Relaxed point defects in AsTeSe (C2/m)

Each is one defect in a periodic cell, named by the atoms that it adds and removes. Nearby atoms may have rearranged, and its site needn't be the most stable one. Unless it was free, the lattice is the bulk crystal's, which may come from another functional.

As in place of one Se atom (As17Se15Te16, charge -3), relaxed in r2SCAN+rVV10:
48
Lattice="2.6214 7.9861 -7.5369 -2.6214 7.9861 7.5369 8.4437 0 8.0972" pbc="T T T"
As 3.06 8.071 -4.941
As 5.451 8.076 -4.321
Se 2.637 10.158 -2.996
Se 2.795 6.077 -2.915
As 5.125 6.356 -2.48
Te 4.301 7.882 -0.356
Te 4.252 12.013 -0.411
Te 4.347 3.849 -0.343
Te 1.204 6.096 0.628
Te 1.128 10.065 0.73
Te 1.143 2.067 0.769
Te 1.158 14.059 0.756
Te 6.682 8.004 1.022
As 0.556 7.893 2.585
As 0.532 12.012 2.775
As 0.135 3.896 2.897
As 6.038 5.936 2.932
As 5.883 9.92 2.964
Se 2.837 7.888 3.15
Se 2.839 11.934 3.2
Se 2.956 3.851 3.351
Se 8.36 5.93 3.526
Se 8.257 10.03 3.459
Se 0.139 5.936 4.563
Se 0.141 10.037 4.644
Se 5.716 3.963 4.846
Se 5.62 8.009 4.842
Se 5.622 12.018 4.83
As 2.658 1.981 4.873
As 2.474 5.74 5.165
As 8.004 11.906 5.227
As 2.426 9.99 5.283
As 8.085 4.011 5.369
As 7.917 7.967 5.498
Te 1.741 7.94 7.081
Te 7.276 5.956 7.336
Te 7.281 1.968 7.361
Te 7.241 9.94 7.359
Te 7.266 13.96 7.38
Te 3.97 4.026 8.537
Te 4.093 7.999 8.516
Te 4.107 11.985 8.54
As 3.361 5.94 10.477
As 3.446 10.026 10.508
Se 5.71 5.881 10.999
Se 5.776 9.951 11.069
Se 3.024 8.068 12.428
As 5.324 7.989 13.044

Te in place of one As atom (As15Se16Te17, charge -1), loosely relaxed in r2SCAN+rVV10:
48
Lattice="2.6214 7.9861 -7.5369 -2.6214 7.9861 7.5369 8.4437 0 8.0972" pbc="T T T"
Te 2.785 7.958 -4.879
Se 5.791 7.943 -4.08
Se 2.722 6.067 -2.958
Se 2.727 10.017 -2.947
As 5.168 6.141 -2.472
As 5.101 9.874 -2.452
Te 4.334 7.962 -0.488
Te 4.32 3.907 -0.397
Te 4.33 11.958 -0.434
Te 1.147 2.086 0.647
Te 1.162 6.036 0.716
Te 1.174 10.014 0.71
Te 1.196 13.976 0.715
Te 6.641 8.024 1.02
As 0.488 3.991 2.634
As 0.501 7.979 2.691
As 0.514 11.953 2.657
As 5.908 5.937 2.942
As 5.923 9.981 2.946
Se 2.796 3.929 3.202
Se 2.805 7.938 3.217
Se 2.819 11.98 3.24
Se 8.242 5.993 3.453
Se 8.259 9.932 3.459
Se 0.135 6.02 4.602
Se 0.145 10.039 4.605
Se 5.623 4.022 4.864
Se 5.601 8.039 4.866
Se 5.642 12.041 4.886
As 2.438 5.946 5.188
As 2.446 10.04 5.21
As 7.946 7.975 5.309
As 7.934 4 5.434
As 7.959 12.004 5.442
Te 1.747 7.943 7.097
Te 7.254 1.966 7.29
Te 7.256 5.951 7.36
Te 7.269 9.946 7.356
Te 7.305 13.958 7.35
Te 4.053 4.031 8.554
Te 4.1 8.022 8.55
Te 4.053 12.002 8.57
As 3.423 6.032 10.542
As 3.398 9.906 10.524
Se 5.761 5.962 11.056
Se 5.744 9.918 11.052
Se 3.133 7.989 12.421
As 5.518 8.022 12.938

Te in place of one As atom (As15Se16Te17, charge -3), loosely relaxed in r2SCAN+rVV10:
48
Lattice="2.6214 7.9861 -7.5369 -2.6214 7.9861 7.5369 8.4437 0 8.0972" pbc="T T T"
Te 2.743 8.038 -4.883
Se 5.796 7.937 -4.061
Se 2.707 6.092 -2.939
Se 2.641 10.165 -2.882
As 5.16 6.166 -2.476
As 5.233 9.93 -2.517
Te 4.331 7.959 -0.455
Te 4.356 11.966 -0.453
Te 4.288 3.874 -0.369
Te 1.087 2.131 0.727
Te 1.154 6.065 0.726
Te 1.133 10.04 0.764
Te 1.114 14.035 0.769
Te 6.639 8.014 1.026
As 0.519 7.978 2.619
As 0.413 11.97 2.721
As 0.277 4.006 2.949
As 5.925 5.981 2.919
As 5.845 10.126 2.978
As 5.91 13.926 3.127
Se 2.807 7.934 3.206
Se 2.814 3.871 3.309
Se 2.745 12.026 3.251
Se 8.249 9.994 3.441
Se 8.238 5.975 3.454
Se 0.106 10.069 4.622
Se 0.17 5.964 4.65
Se 5.539 12.097 4.741
Se 5.656 3.981 4.867
Se 5.588 8.069 4.867
As 8.328 11.899 5.121
As 2.526 5.876 5.169
As 2.407 10.045 5.235
As 7.967 3.962 5.397
As 7.906 7.982 5.383
Te 1.778 7.944 7.08
Te 7.297 1.911 7.249
Te 7.369 13.871 7.228
Te 7.28 5.93 7.333
Te 7.286 9.934 7.345
Te 4.163 8.089 8.446
Te 4.037 4.035 8.579
Te 4.035 12.038 8.561
As 3.474 9.889 10.439
Se 5.826 5.812 11.028
Se 5.782 9.921 11.01
Se 3.178 7.941 12.392
As 5.538 7.881 12.978

Te in place of one As atom (As15Se16Te17, charge -5), loosely relaxed in r2SCAN+rVV10:
48
Lattice="2.6214 7.9861 -7.5369 -2.6214 7.9861 7.5369 8.4437 0 8.0972" pbc="T T T"
Te 2.364 8.408 -3.02
Se 2.824 5.64 -2.829
Se 2.144 11.078 -2.736
As 5.213 6.056 -2.531
Te 4.439 11.793 -0.728
Te 4.459 8 -0.643
Te 4.382 3.786 -0.334
Te 1.271 6.168 0.58
Te 1.236 10.095 0.584
Te 1.058 2.09 0.931
Te 6.713 7.867 1.013
Te 1.154 14.277 1.003
As 0.485 8.101 2.511
As 0.46 12.144 2.537
As 0.28 4.169 2.575
As 5.825 10 2.921
As 5.979 6.115 2.974
Se 2.822 7.993 3.091
Se 2.772 11.824 3.145
Se 3.076 15.481 3.125
Se 2.714 3.941 3.153
Se 8.17 9.873 3.431
Se 8.309 5.9 3.501
Se 0.136 6.27 4.473
Se 0.097 9.947 4.544
Se 5.417 7.923 4.707
Se 5.425 11.896 4.762
As 2.737 2.199 4.86
Se 5.683 3.829 4.954
As 2.449 6.119 5.022
As 2.393 10.075 5.097
As 8.036 7.965 5.28
As 7.931 11.825 5.298
As 8.021 3.882 5.472
Te 1.792 7.862 7.074
Te 7.329 5.899 7.312
Te 7.296 9.823 7.299
Te 7.315 1.885 7.386
Te 7.406 13.73 7.366
Te 4.039 4.02 8.527
Te 4.091 7.941 8.586
Te 4.114 11.844 8.578
As 3.263 6.066 10.575
As 3.406 10.041 10.564
Se 5.703 5.842 11.069
Se 5.726 9.835 11.078
Se 3.067 7.863 12.442
As 5.399 7.776 13.039

Te in place of one Se atom (As16Se15Te17, charge -2), loosely relaxed in r2SCAN+rVV10:
48
Lattice="2.6214 7.9861 -7.5369 -2.6214 7.9861 7.5369 8.4437 0 8.0972" pbc="T T T"
As 2.849 7.821 -4.773
Te 5.637 7.849 -4.422
Se 2.669 6.055 -3.091
Se 2.711 9.977 -2.971
As 5.011 9.936 -2.357
Te 4.364 7.913 -0.52
Te 4.321 3.851 -0.381
Te 4.366 11.974 -0.432
Te 1.168 2.059 0.623
Te 1.174 6.02 0.706
Te 1.2 10.01 0.702
Te 1.133 14.048 0.763
Te 6.65 8.015 0.996
As 0.516 3.906 2.577
As 0.525 7.995 2.667
As 0.44 12.041 2.667
As 6.02 9.984 2.875
As 5.938 5.918 2.976
Se 2.808 3.923 3.188
Se 2.837 7.927 3.197
Se 2.805 11.997 3.231
As 5.84 14.035 3.179
Se 8.266 5.961 3.492
Se 8.318 9.95 3.487
Se 0.152 6.039 4.593
Se 0.151 10.018 4.583
Se 5.621 4.008 4.861
Se 5.614 8.02 4.876
Se 5.628 12.118 4.912
As 2.696 13.927 4.937
As 2.477 5.975 5.09
As 2.455 10.021 5.214
As 7.923 7.986 5.416
As 8.031 12.058 5.385
As 7.926 3.948 5.477
Te 1.805 7.925 7.033
Te 7.279 13.915 7.336
Te 7.224 1.982 7.368
Te 7.265 5.943 7.373
Te 7.273 9.919 7.402
Te 4.126 8.015 8.532
Te 4.067 4.029 8.569
Te 4.066 12.011 8.559
As 3.44 9.923 10.431
Se 5.75 9.903 11.069
Se 5.756 5.976 11.178
Se 3.063 7.955 12.388
As 5.49 7.924 12.932

Te in place of one Se atom (As16Se15Te17, charge -4), relaxed in r2SCAN+rVV10:
48
Lattice="2.6214 7.9861 -7.5369 -2.6214 7.9861 7.5369 8.4437 0 8.0972" pbc="T T T"
As 2.75 7.969 -4.65
Te 5.626 7.937 -4.374
Se 2.689 6.115 -2.962
Se 2.658 10.028 -2.934
As 5.237 9.942 -2.472
Te 4.4 7.931 -0.535
Te 4.372 11.961 -0.484
Te 4.336 3.878 -0.424
Te 1.085 2.025 0.793
Te 1.153 6.03 0.755
Te 1.137 10.036 0.781
Te 1.054 14.103 0.834
Te 6.641 8.04 1.059
As 0.491 7.938 2.655
As 0.386 12.056 2.671
As 0.318 3.872 2.841
As 5.929 6.001 2.952
As 5.865 10.046 2.99
As 5.8 13.886 3.147
Se 2.802 7.925 3.181
Se 2.744 12.036 3.192
Se 2.789 3.878 3.268
Se 8.276 6.025 3.435
Se 8.336 9.982 3.456
Se 0.172 5.94 4.634
Se 0.122 10.04 4.626
Se 5.652 8.076 4.846
Se 5.557 12.08 4.8
Se 5.679 3.997 4.889
As 2.625 13.98 4.982
As 2.53 5.864 5.11
As 2.423 9.981 5.195
As 8.268 11.966 5.19
As 8.035 8.038 5.3
As 8 3.968 5.426
Te 1.806 7.919 7.017
Te 7.332 13.857 7.235
Te 7.305 1.943 7.281
Te 7.322 5.953 7.295
Te 7.322 9.932 7.315
Te 4.117 8.044 8.507
Te 4.019 4.036 8.607
Te 4.043 12.033 8.574
As 3.452 9.898 10.468
Se 5.773 9.888 11.013
Se 5.811 5.856 11.077
Se 3.105 7.936 12.407
As 5.502 7.841 12.923

Te in place of one Se atom (As16Se15Te17, charge -1, atomic moments summing to 0.5 μB), relaxed in r2SCAN+rVV10:
48
Lattice="2.6214 7.9861 -7.5369 -2.6214 7.9861 7.5369 8.4437 0 8.0972" pbc="T T T"
As 2.947 7.917 -4.879
Te 5.599 7.953 -4.383
Se 2.737 6.036 -2.998
Se 2.72 9.987 -2.98
As 5.107 5.973 -2.422
As 5.037 9.981 -2.384
Te 4.348 7.937 -0.475
Te 4.343 3.895 -0.42
Te 4.328 11.99 -0.415
Te 1.132 1.997 0.702
Te 1.174 6.002 0.709
Te 1.195 10.013 0.702
Te 1.152 14.021 0.733
Te 6.688 8 0.99
As 0.475 3.932 2.64
As 0.501 7.968 2.673
As 0.48 11.958 2.669
As 5.989 5.93 2.943
As 6.009 9.955 2.919
Se 2.787 3.947 3.22
Se 2.817 7.934 3.211
Se 2.811 11.963 3.244
Se 8.322 5.946 3.493
Se 8.318 9.935 3.493
Se 0.124 6.039 4.585
Se 0.144 10.009 4.582
Se 5.643 4.001 4.844
Se 5.636 8.002 4.858
Se 5.65 12.02 4.871
As 2.441 5.983 5.133
As 2.475 10.007 5.161
As 7.968 3.973 5.415
As 7.951 7.971 5.407
As 7.972 12.007 5.443
Te 1.773 7.962 7.046
Te 7.236 1.957 7.336
Te 7.264 5.941 7.366
Te 7.273 9.946 7.375
Te 7.256 13.945 7.359
Te 4.073 4.019 8.538
Te 4.109 8.002 8.535
Te 4.084 11.986 8.542
As 3.401 5.993 10.531
As 3.392 9.917 10.494
Se 5.743 5.963 11.076
Se 5.748 9.918 11.073
Se 3.042 8.001 12.386
As 5.435 7.999 12.953

Se in place of one As atom (As15Se17Te16, charge -1), loosely relaxed in r2SCAN+rVV10:
48
Lattice="2.6214 7.9861 -7.5369 -2.6214 7.9861 7.5369 8.4437 0 8.0972" pbc="T T T"
Se 2.787 7.847 -4.869
Se 5.804 7.911 -4.105
Se 2.726 6.148 -3.022
Se 2.721 9.937 -2.994
As 5.152 6.16 -2.513
As 5.069 9.857 -2.464
Te 4.315 7.949 -0.481
Te 4.304 11.948 -0.459
Te 4.271 3.854 -0.398
Te 1.079 1.931 0.736
Te 1.14 5.986 0.705
Te 1.168 10.035 0.698
Te 1.137 14.084 0.823
Te 6.624 8.018 1.033
As 0.458 3.852 2.645
As 0.507 7.906 2.69
As 0.505 11.919 2.669
As 5.941 10.009 2.938
As 5.903 5.952 2.965
Se 2.772 3.891 3.194
Se 2.811 7.915 3.204
Se 2.812 11.97 3.236
Se 8.228 5.981 3.469
Se 8.265 9.945 3.469
Se 0.132 6.036 4.611
Se 0.145 10.03 4.606
Se 5.603 4.009 4.881
Se 5.586 8.049 4.885
Se 5.658 12.064 4.897
As 2.446 5.92 5.157
As 2.447 10.023 5.217
As 7.917 7.949 5.35
As 7.913 3.982 5.44
As 7.982 11.961 5.412
Te 1.78 7.914 7.077
Te 7.222 1.944 7.319
Te 7.232 5.964 7.366
Te 7.261 9.963 7.357
Te 7.311 13.96 7.357
Te 4.026 4.039 8.541
Te 4.117 8.039 8.554
Te 4.01 12.023 8.568
As 3.405 9.926 10.507
As 3.423 6.072 10.564
Se 5.767 5.965 11.058
Se 5.738 9.939 11.061
Se 3.138 7.984 12.419
As 5.506 7.994 12.967

Se in place of one As atom (As15Se17Te16, charge -3), loosely relaxed in r2SCAN+rVV10:
48
Lattice="2.6214 7.9861 -7.5369 -2.6214 7.9861 7.5369 8.4437 0 8.0972" pbc="T T T"
Se 2.787 7.971 -5.123
Se 5.772 7.977 -4.028
Se 2.685 6.065 -2.937
Se 2.704 9.99 -2.768
As 5.191 9.948 -2.525
As 5.043 6.218 -2.413
Te 4.265 3.858 -0.362
Te 4.273 11.974 -0.393
Te 4.256 7.883 -0.333
Te 1.132 6.043 0.685
Te 1.127 10.064 0.768
Te 1.064 14.084 0.833
Te 0.933 1.972 0.856
Te 6.676 7.955 0.948
As 0.572 7.996 2.518
As 5.967 6.005 2.871
As 0.388 11.991 2.901
As 5.887 10.159 2.966
Se 2.812 7.865 3.22
As -0.035 3.923 3.303
Se 8.292 9.981 3.267
Se 2.722 11.988 3.291
Se 2.839 3.86 3.413
Se 8.281 5.937 3.43
Se 0.094 10.039 4.672
Se 5.594 12.054 4.694
Se 5.704 3.968 4.812
Se 0.113 5.948 4.769
Se 5.613 8.073 4.84
As 8.543 11.915 4.758
As 8.042 4.016 5.229
As 2.489 5.754 5.176
As 2.389 9.982 5.314
As 7.868 7.953 5.568
Te 1.726 7.954 7.145
Te 7.246 1.954 7.238
Te 7.38 13.899 7.237
Te 7.266 5.912 7.307
Te 7.263 9.896 7.397
Te 4.173 8.088 8.385
Te 4.002 4.039 8.528
Te 4.026 12.009 8.53
As 3.509 9.917 10.38
As 3.319 5.932 10.629
Se 5.78 5.885 10.843
Se 5.808 9.972 10.975
Se 3.184 7.926 12.395
As 5.495 7.962 13.133

Se in place of one As atom (As15Se17Te16, charge -5), loosely relaxed in r2SCAN+rVV10:
48
Lattice="2.6214 7.9861 -7.5369 -2.6214 7.9861 7.5369 8.4437 0 8.0972" pbc="T T T"
Se 2.747 8.082 -5.094
Se 2.773 5.993 -2.834
Se 2.617 10.128 -2.818
As 5.205 6.075 -2.505
Te 4.419 11.711 -0.589
Te 4.392 7.78 -0.456
Te 4.28 3.652 -0.449
Te 1.17 5.997 0.66
Te 1.102 10.069 0.83
Te 0.903 2.026 0.892
Te 1.112 14.177 0.936
Te 6.671 8.038 1.01
As 0.556 7.926 2.451
As 5.932 6.181 2.95
As 5.862 2.364 3.046
As 5.737 10.412 3.082
Se 2.762 3.74 3.23
As 0.036 3.957 3.167
Se 2.813 7.793 3.181
As 0.024 11.99 3.25
Se 8.328 5.893 3.316
Se 2.797 11.747 3.256
Se 3.262 15.572 3.284
Se 8.185 10.005 3.406
Se 0.117 5.958 4.704
Se 5.693 4.006 4.823
Se 0.074 10.08 4.753
As 2.662 2.029 4.885
As 8.381 3.977 4.886
Se 5.602 7.939 4.925
As 8.32 11.884 4.947
Se 5.658 12.023 4.885
As 2.597 10.135 5
As 2.487 5.903 5.174
As 7.892 7.949 5.589
Te 1.762 7.689 7.127
Te 7.287 2.009 7.19
Te 7.32 5.877 7.292
Te 7.434 13.9 7.329
Te 7.289 9.884 7.371
Te 4.081 8.001 8.543
Te 3.971 4.086 8.606
Te 3.927 12.058 8.563
As 3.295 6.321 10.611
Se 5.794 5.836 10.923
Se 5.685 10.049 10.901
Se 3.156 7.956 12.479
As 5.471 7.912 13.174

Se in place of one As atom (As15Se17Te16, charge -7), loosely relaxed in r2SCAN+rVV10:
48
Lattice="2.6214 7.9861 -7.5369 -2.6214 7.9861 7.5369 8.4437 0 8.0972" pbc="T T T"
Se 2.482 8.238 -4.821
Se 5.541 7.8 -4.221
Se 2.746 10.141 -2.999
As 5.077 9.684 -2.583
Se 2.829 5.642 -2.541
Te 4.457 7.907 -0.586
Te 4.338 11.838 -0.579
Te 4.587 3.973 -0.396
Te 1.439 2.521 0.351
Te 1.052 6.323 0.782
Te 1.107 10.225 0.784
Te 6.72 8.229 0.95
Te 0.866 14.308 1.132
As 0.516 4.086 2.295
As 0.16 8.122 2.967
As 5.843 9.957 3.004
Se 2.777 4.129 3.099
As 0.122 12.034 3.137
As 5.825 5.82 3.151
Se 2.892 7.949 3.297
Se 8.303 9.757 3.32
Se 2.844 11.812 3.28
Se 8.348 5.842 3.507
Se 0.001 6.276 4.615
Se 0.129 9.975 4.686
Se 5.476 4.171 4.844
Se 5.685 7.994 4.791
Se 5.671 11.938 4.926
As 2.548 5.939 4.95
As 2.688 9.91 4.96
As 2.643 13.89 5.043
As 8.196 7.963 5.088
As 8.334 4.035 5.239
As 7.984 11.925 5.544
Te 1.756 7.802 7.081
Te 7.373 5.848 7.204
Te 7.431 1.919 7.317
Te 7.386 9.823 7.263
Te 7.292 13.841 7.367
Te 3.963 4.117 8.577
Te 3.987 8.037 8.656
Te 4.197 11.874 8.718
As 3.312 6.052 10.529
As 3.298 9.964 10.615
Se 5.66 5.944 11.036
Se 5.737 9.8 11.06
Se 3.028 8.006 12.422
As 5.472 7.953 12.887

Se in place of one As atom (As15Se17Te16, charge -6, atomic moments summing to 0.5 μB), loosely relaxed in r2SCAN+rVV10:
48
Lattice="2.6214 7.9861 -7.5369 -2.6214 7.9861 7.5369 8.4437 0 8.0972" pbc="T T T"
Se 2.448 8.228 -4.782
Se 5.562 7.79 -4.149
Se 2.735 10.137 -3.013
As 5.063 9.685 -2.559
Se 2.807 5.672 -2.473
Te 4.312 11.906 -0.558
Te 4.414 7.943 -0.54
Te 4.547 3.939 -0.339
Te 1.418 2.486 0.323
Te 1.131 6.265 0.747
Te 1.073 10.149 0.82
Te 6.72 8.215 0.926
Te 0.822 14.269 1.169
As 0.528 4.053 2.294
As 0.317 8.134 2.823
As 5.817 9.937 2.971
Se 2.782 4.102 3.104
As 5.835 5.804 3.082
Se 2.792 8.005 3.246
As 0.075 12.079 3.223
Se 8.267 9.774 3.288
Se 2.816 11.864 3.35
Se 8.349 5.857 3.417
Se 0.089 6.163 4.605
Se 5.633 7.988 4.75
Se 0.111 9.952 4.711
Se 5.513 4.157 4.786
Se 5.684 11.938 4.915
As 2.448 5.897 5.01
As 8.183 7.976 5.044
As 2.617 10.005 5.05
As 2.638 13.909 5.101
As 8.363 4.107 5.187
As 8.006 11.937 5.523
Te 1.752 7.83 7.132
Te 7.419 5.886 7.174
Te 7.378 9.811 7.244
Te 7.389 1.968 7.303
Te 7.282 13.835 7.378
Te 3.971 4.085 8.544
Te 4.039 8.006 8.615
Te 4.225 11.85 8.681
As 3.396 6.039 10.512
As 3.373 9.967 10.562
Se 5.72 5.919 11.03
Se 5.743 9.829 11.07
Se 3.075 7.983 12.445
As 5.44 8.003 13.01

Se in place of one Te atom (As16Se17Te15, charge -2), relaxed in r2SCAN+rVV10:
48
Lattice="2.6214 7.9861 -7.5369 -2.6214 7.9861 7.5369 8.4437 0 8.0972" pbc="T T T"
As 3.055 8.105 -4.705
Se 5.427 7.971 -4.225
Se 2.57 10.012 -3.083
Se 2.735 6.102 -2.853
As 5.031 6.185 -2.249
Te 4.333 11.883 -0.515
Te 4.362 3.901 -0.427
Se 4.436 7.805 -0.4
Te 1.171 6.024 0.705
Te 1.142 9.976 0.745
Te 1.2 13.956 0.703
Te 1.202 2.035 0.813
Te 6.591 7.992 0.964
As 0.445 7.855 2.647
As 0.499 11.991 2.601
As 0.276 3.807 2.727
As 6.028 6.023 2.871
As 5.853 9.964 2.956
Se 2.756 7.871 3.177
Se 2.79 11.913 3.213
Se 2.875 3.781 3.301
Se 8.236 9.931 3.426
Se 8.343 5.96 3.468
Se 0.065 5.956 4.584
Se 0.094 10.019 4.627
Se 5.635 8.032 4.824
Se 5.613 11.972 4.835
Se 5.725 3.931 4.921
As 2.737 2.145 5.007
As 2.401 10.053 5.114
As 2.37 5.979 5.199
As 7.98 8.089 5.33
As 8.09 4.08 5.426
As 7.936 12.011 5.374
Te 1.721 7.914 7.09
Te 7.382 1.951 7.326
Te 7.287 5.949 7.316
Te 7.266 9.945 7.338
Te 7.304 13.922 7.343
Te 4.028 4 8.513
Te 4.068 7.997 8.529
Te 4.1 12.001 8.55
As 3.386 6 10.392
As 3.362 10.068 10.649
Se 5.698 5.9 10.972
Se 5.74 9.916 11.028
Se 3.073 8.053 12.432
As 5.429 8.047 12.899

Se in place of one Te atom (As16Se17Te15, charge -4), loosely relaxed in r2SCAN+rVV10:
48
Lattice="2.6214 7.9861 -7.5369 -2.6214 7.9861 7.5369 8.4437 0 8.0972" pbc="T T T"
As 2.969 8.179 -4.65
Se 5.353 7.978 -4.283
Se 2.631 9.991 -2.983
Se 2.696 6.071 -2.866
As 4.982 6.127 -2.225
Te 4.352 3.909 -0.483
Te 4.409 11.856 -0.527
Se 4.413 7.791 -0.443
Te 1.172 13.955 0.694
Te 1.13 2.093 0.831
Te 1.115 6.012 0.835
Te 1.164 9.932 0.754
Te 6.541 8.026 0.954
As 0.502 11.982 2.476
As 0.283 4.059 2.733
As 6.027 6.049 2.811
As 0.254 7.959 2.959
As 5.85 10.079 3.032
Se 2.836 3.832 3.219
Se 2.796 11.858 3.172
As 5.713 1.983 3.3
Se 2.823 7.875 3.274
Se 8.334 5.914 3.423
Se 8.253 9.917 3.445
Se 0.082 6.028 4.619
Se 0.126 9.892 4.629
Se 5.671 7.978 4.845
As 2.717 2.147 4.893
Se 5.626 11.936 4.874
Se 5.658 3.893 4.962
As 2.51 10.013 5.035
As 2.612 6.094 5.076
As 8.054 8.125 5.271
As 7.984 12.069 5.428
As 8.047 3.989 5.472
Te 1.817 7.861 7.027
Te 7.423 1.851 7.235
Te 7.322 5.883 7.332
Te 7.319 9.895 7.305
Te 7.276 13.852 7.368
Te 4.073 12.037 8.494
Te 4.031 4.01 8.584
Te 4.05 8.039 8.618
As 3.304 6.144 10.451
Se 5.703 5.923 10.995
Se 5.75 9.808 11
Se 2.982 8.05 12.358
As 5.731 8.041 12.62

Te in place of one As atom (As15Se16Te17, charge -4, atomic moments summing to 0.6 μB), loosely relaxed in r2SCAN+rVV10:
48
Lattice="2.6216 7.9861 -7.5368 -2.6216 7.9861 7.5368 8.4434 0 8.0975" pbc="T T T"
Te 2.404 8.424 -3.112
Se 2.823 5.651 -2.871
Se 2.152 11.071 -2.689
As 5.22 6.042 -2.554
Te 4.403 7.95 -0.658
Te 4.457 11.788 -0.682
Te 4.346 3.77 -0.329
Te 1.258 6.123 0.576
Te 1.234 10.045 0.579
Te 1.049 2.11 0.916
Te 6.669 7.895 0.993
Te 1.166 14.267 0.983
As 0.488 8.109 2.522
As 0.477 12.148 2.518
As 0.259 4.183 2.656
As 5.819 10.003 2.922
As 5.975 6.11 2.962
Se 2.822 7.968 3.1
Se 2.774 11.802 3.143
Se 3.094 15.465 3.119
Se 2.704 3.907 3.176
Se 8.164 9.858 3.435
Se 8.311 5.915 3.462
Se 0.135 6.252 4.493
Se 0.096 9.925 4.543
Se 5.451 7.921 4.735
Se 5.437 11.916 4.787
As 2.756 2.204 4.907
Se 5.691 3.854 4.939
As 2.446 6.128 5.048
As 2.387 10.079 5.118
As 8.027 7.98 5.251
As 7.909 11.842 5.32
As 8.036 3.936 5.426
Te 1.785 7.864 7.082
Te 7.327 5.897 7.311
Te 7.286 9.816 7.296
Te 7.327 1.905 7.362
Te 7.403 13.753 7.368
Te 4.055 4.009 8.553
Te 4.092 7.938 8.582
Te 4.096 11.845 8.559
As 3.28 6.077 10.588
As 3.408 10.041 10.562
Se 5.711 5.832 11.072
Se 5.73 9.856 11.061
Se 3.072 7.879 12.443
As 5.401 7.803 13.051
